Relaxed structures from a DFT study of an O vacancy in a stack of amorphous SiO2 between Ru(0001) electrodes with 1.1 more O per nm²

They can include metastable forms and reference structures, such as a clean host or a free molecule. Learned potentials proposed many of the starting structures, and made any amorphous part.

A periodic cell (O73Ru75Si36), relaxed in r2SCAN:
184
Lattice="9.7515 0 0 0.3751 9.7442 0 0.5397 -0.2174 29.5115" pbc="T T T"
Ru 9.446 0.467 0.036
Ru 7.558 2.482 0.018
Ru 3.079 3.787 0.001
Ru 5.702 4.415 0.024
Ru 1.241 5.721 0.022
Ru 6.457 6.977 0.038
Ru 9.083 7.661 0.044
Ru 4.576 8.893 0.032
Ru 7.205 9.578 0.048
Ru 1.94 8.337 0.069
Ru 3.81 0.731 2.044
Ru 6.436 1.386 2.038
Ru 1.941 2.681 2.027
Ru 4.564 3.319 2.041
Ru 1.187 0.095 2.082
Ru 9.074 2.023 2.07
Ru 7.19 3.978 2.064
Ru 9.819 4.619 2.069
Ru 2.696 5.268 2.091
Ru 5.322 5.925 2.057
Ru 7.934 6.577 2.073
Ru 0.783 7.203 2.107
Ru 3.458 7.861 2.096
Ru 6.079 8.519 2.087
Ru 8.706 9.171 2.084
Ru 9.45 0.526 4.215
Ru 2.337 1.177 4.207
Ru 4.957 1.813 4.201
Ru 7.573 2.462 4.218
Ru 0.454 3.114 4.222
Ru 3.078 3.756 4.213
Ru 5.702 4.41 4.216
Ru 8.333 5.061 4.214
Ru 1.201 5.701 4.217
Ru 3.837 6.358 4.217
Ru 6.452 7.004 4.232
Ru 9.081 7.659 4.234
Ru 1.949 8.308 4.213
Ru 4.581 8.968 4.212
Ru 7.199 9.617 4.222
Ru 1.204 0.081 6.35
Ru 8.711 9.184 6.35
Ru 3.828 0.732 6.356
Ru 6.449 1.383 6.386
Ru 9.08 2.033 6.359
Ru 1.949 2.681 6.359
Ru 4.579 3.326 6.371
Ru 7.201 3.981 6.362
Ru 9.821 4.628 6.367
Ru 2.702 5.28 6.373
Ru 5.317 5.923 6.363
Ru 7.959 6.557 6.353
Ru 0.845 7.228 6.35
Ru 3.45 7.882 6.358
Ru 6.067 8.529 6.358
Ru 9.474 0.549 8.404
Ru 2.331 1.177 8.418
Ru 4.946 1.831 8.415
Ru 7.571 2.445 8.414
Ru 0.48 3.104 8.415
Ru 3.07 3.766 8.416
Ru 5.673 4.385 8.417
Ru 1.25 5.714 8.416
Ru 3.815 6.37 8.416
Ru 6.483 7.058 8.412
Ru 9.06 7.7 8.391
Ru 1.968 8.324 8.416
Ru 4.537 8.96 8.416
Ru 7.219 9.627 8.423
Ru 8.313 5.037 8.453
O 7.785 7.823 10.065
O 8.098 5.203 10.428
Si 8.067 6.63 11.168
O 9.514 6.9 11.89
O 6.832 6.712 12.219
O 5.505 8.971 12.658
O 2.679 0.614 12.887
O 4.272 6.591 13.029
Si 5.684 7.395 13.104
O 1.799 5.694 13.191
Si 0.682 6.893 13.209
O 1.5 8.274 13.402
Si 4.191 0.266 13.476
O 4.942 1.641 13.902
Si 3.276 5.644 13.898
O 4.008 4.193 14.011
Si 2.372 9.419 14.085
O 9.396 6.857 14.456
O 6.18 7.33 14.631
O 0.409 2.788 14.735
O 3.883 9.079 14.679
O 7.962 4.521 14.753
Si 4.362 2.849 14.851
O 1.178 0.424 15.263
O 2.962 6.189 15.401
O 2.979 2.314 15.46
Si 8.68 5.866 15.476
Si 9.033 3.585 15.562
Si 1.448 1.967 15.695
O 5.389 3.088 16.084
O 9.767 4.917 16.238
Si 6.265 7.276 16.226
O 7.71 6.603 16.518
O 8.483 2.605 16.756
O 6.265 8.775 16.808
O 5.078 6.392 16.896
Si 3.452 6.584 16.877
O 1.178 2.4 17.245
O 3.158 8.141 17.231
Si 5.616 2.787 17.669
O 6.312 1.344 17.938
Si 9.523 2.675 18.042
O 2.677 5.755 18.054
Si 6.242 9.57 18.207
O 4.166 2.85 18.392
O 6.548 3.891 18.369
Si 3.443 8.717 18.721
O 4.369 -0.097 18.796
O 9.157 4.099 18.753
O 1.809 -0.127 19.102
O 9.58 1.586 19.243
Si 7.678 4.512 19.323
O 7.162 8.783 19.271
O 7.318 6.086 19.378
Si 2.867 6.04 19.666
O 3.723 7.433 19.7
Si 3.653 3.102 19.899
Si 1.199 1.076 19.975
O 2.239 2.324 20.12
Si 7.633 7.493 20.104
O 3.526 4.685 20.222
O 9.232 7.56 20.243
O 1.652 6.349 20.679
O 7.674 3.892 20.823
O 4.803 2.62 20.943
O 0.817 0.406 21.38
Si 10.07 6.841 21.422
O 7 7.47 21.595
O 9.367 5.523 22.05
Si 8.477 4.174 22.191
O 3.589 0.973 22.441
Si 4.688 2.164 22.48
O 10.136 7.975 22.603
O 9.387 2.907 22.663
Si 1.283 9.331 22.759
O 6.021 1.473 23.071
Si 6.76 8.003 23.106
O 5.18 8.4 23.19
O 2.674 8.66 23.208
O 7.362 4.36 23.335
O 4.223 3.409 23.419
Si 4.024 9.468 23.47
Si 6.922 0.399 23.919
O 0.651 0.739 23.881
Si 9.479 2.065 24.061
O 6.998 6.796 24.185
O 8.078 1.383 24.474
Si 7.057 5.239 24.649
O 3.767 0.448 24.917
Si 4.211 4.075 24.896
O 3.213 5.324 25.054
O 9.971 3.073 25.233
O 5.681 4.64 25.268
O 6.636 9.499 25.256
O 8.196 5 25.763
O 3.649 2.926 25.933
Si 3.81 1.363 26.24
O 0.924 5.505 26.208
Si 9.579 4.305 26.251
Si 2.469 5.975 26.35
O 2.71 7.603 26.292
Si 6.328 9.489 26.826
O 5.255 1.243 27.05
O 2.716 0.555 27.169
O 5.037 8.506 27.233
Si 3.322 8.607 27.451
O 7.677 9.157 27.576
O 9.435 3.699 27.756
O 3.049 5.402 27.771
Ru 2.813 0.946 29.493
Ru 5.459 1.619 29.476
Ru 0.933 2.915 29.5
Ru 8.864 4.817 29.502
Ru 4.317 6.088 29.508

A periodic cell (O73Ru75Si36), relaxed in HSE06:
184
Lattice="9.7515 0 0 0.3751 9.7442 0 0.5397 -0.2174 29.5115" pbc="T T T"
Ru 2.265 1.141 0.021
Ru 4.906 1.84 0.003
Ru 0.367 3.157 0.033
Ru 3.062 3.812 0.047
Ru 8.309 5.007 0.04
Ru 3.729 6.307 0.049
Ru 9.443 0.448 0.079
Ru 7.544 2.509 0.066
Ru 5.695 4.408 0.068
Ru 1.247 5.702 0.076
Ru 6.464 7 0.074
Ru 9.047 7.691 0.083
Ru 1.936 8.345 0.121
Ru 4.561 8.894 0.07
Ru 7.188 9.569 0.104
Ru 1.925 2.681 2.034
Ru 1.181 0.101 2.095
Ru 3.795 0.739 2.058
Ru 6.422 1.392 2.052
Ru 9.062 2.031 2.089
Ru 4.558 3.326 2.053
Ru 7.172 3.984 2.077
Ru 9.802 4.624 2.089
Ru 2.679 5.272 2.109
Ru 5.312 5.932 2.064
Ru 7.924 6.575 2.083
Ru 0.77 7.204 2.115
Ru 3.445 7.863 2.121
Ru 6.069 8.521 2.106
Ru 8.688 9.181 2.099
Ru 9.434 0.537 4.197
Ru 2.33 1.189 4.197
Ru 4.946 1.824 4.185
Ru 7.559 2.467 4.212
Ru 0.446 3.122 4.208
Ru 3.065 3.758 4.189
Ru 5.687 4.421 4.202
Ru 8.323 5.068 4.204
Ru 1.184 5.709 4.213
Ru 3.829 6.362 4.203
Ru 6.44 7.005 4.217
Ru 9.071 7.664 4.214
Ru 1.934 8.309 4.194
Ru 4.571 8.984 4.193
Ru 7.189 9.626 4.209
Ru 1.188 0.087 6.298
Ru 3.822 0.736 6.315
Ru 6.432 1.391 6.344
Ru 9.07 2.04 6.323
Ru 1.936 2.691 6.319
Ru 4.56 3.332 6.337
Ru 7.184 3.99 6.325
Ru 9.802 4.63 6.328
Ru 2.694 5.281 6.335
Ru 5.304 5.932 6.314
Ru 7.948 6.559 6.306
Ru 0.83 7.24 6.308
Ru 3.435 7.89 6.318
Ru 6.048 8.537 6.304
Ru 8.703 9.193 6.301
Ru 9.446 0.566 8.328
Ru 2.317 1.191 8.343
Ru 4.937 1.877 8.342
Ru 7.538 2.449 8.344
Ru 0.48 3.095 8.345
Ru 3.038 3.749 8.333
Ru 1.259 5.722 8.348
Ru 3.761 6.399 8.34
Ru 6.506 7.09 8.338
Ru 9.009 7.693 8.308
Ru 1.99 8.316 8.34
Ru 4.506 8.941 8.342
Ru 7.236 9.615 8.341
Ru 5.68 4.361 8.35
Ru 8.28 5.056 8.375
O 7.794 7.811 9.995
O 8.075 5.197 10.349
Si 8.069 6.616 11.1
O 9.517 6.859 11.838
O 6.842 6.731 12.162
O 5.494 8.974 12.627
O 2.676 0.612 12.849
O 4.311 6.571 13.021
Si 5.707 7.401 13.068
O 1.833 5.704 13.157
Si 0.688 6.878 13.155
O 1.476 8.278 13.341
Si 4.18 0.261 13.452
O 4.929 1.629 13.904
Si 3.298 5.64 13.885
O 4.018 4.185 14.019
Si 2.353 9.415 14.032
O 9.415 6.818 14.409
O 6.22 7.368 14.589
O 3.856 9.066 14.634
O 0.383 2.776 14.722
O 7.958 4.51 14.751
Si 4.352 2.835 14.856
O 1.162 0.416 15.212
O 2.956 2.307 15.433
Si 8.692 5.855 15.447
O 2.974 6.186 15.384
Si 9.021 3.574 15.562
Si 1.428 1.951 15.667
O 5.361 3.059 16.109
O 9.761 4.905 16.226
Si 6.295 7.301 16.183
O 7.731 6.617 16.477
O 8.479 2.596 16.757
O 5.101 6.426 16.846
O 6.306 8.79 16.782
Si 3.474 6.588 16.854
O 1.165 2.375 17.219
O 3.154 8.133 17.226
Si 5.623 2.772 17.691
O 6.329 1.334 17.955
Si 9.527 2.659 18.036
O 2.728 5.741 18.036
Si 6.266 9.556 18.197
O 4.191 2.825 18.441
O 6.555 3.878 18.389
O 9.158 4.079 18.75
Si 3.454 8.707 18.711
O 4.392 -0.128 18.773
O 1.84 -0.12 19.104
O 9.607 1.579 19.243
Si 7.689 4.496 19.34
O 7.174 8.756 19.257
O 7.326 6.068 19.419
Si 2.883 6.031 19.649
O 3.726 7.427 19.692
Si 3.666 3.098 19.938
Si 1.222 1.073 19.982
O 2.251 2.324 20.141
Si 7.635 7.488 20.125
O 3.536 4.684 20.227
O 9.231 7.555 20.259
O 1.651 6.336 20.641
O 7.708 3.88 20.841
O 4.793 2.625 21.009
O 0.856 0.402 21.389
Si 10.092 6.836 21.417
O 7.001 7.517 21.615
O 9.393 5.524 22.057
Si 8.499 4.182 22.212
O 3.58 0.994 22.529
Si 4.685 2.174 22.545
O 10.18 7.969 22.592
O 9.397 2.921 22.711
Si 1.303 9.335 22.773
O 6.009 1.472 23.138
Si 6.763 8.021 23.137
O 5.185 8.417 23.241
O 7.378 4.389 23.344
O 2.683 8.676 23.271
O 4.233 3.424 23.477
Si 4.031 9.48 23.542
O 0.631 0.735 23.889
Si 6.915 0.401 23.985
Si 9.478 2.066 24.099
O 7.008 6.807 24.203
O 8.077 1.39 24.51
Si 7.08 5.253 24.667
O 3.783 0.435 25
Si 4.242 4.075 24.958
O 3.243 5.316 25.14
O 9.969 3.061 25.284
O 5.714 4.648 25.298
O 6.655 9.512 25.337
O 8.224 5.016 25.775
O 3.704 2.914 25.992
Si 3.839 1.354 26.318
Si 9.585 4.302 26.295
O 0.945 5.488 26.263
Si 2.484 5.967 26.423
O 2.732 7.591 26.364
Si 6.349 9.48 26.908
O 5.277 1.234 27.142
O 2.738 0.555 27.248
O 5.05 8.509 27.32
Si 3.33 8.6 27.524
O 7.696 9.117 27.644
O 9.415 3.712 27.802
O 3.052 5.393 27.847
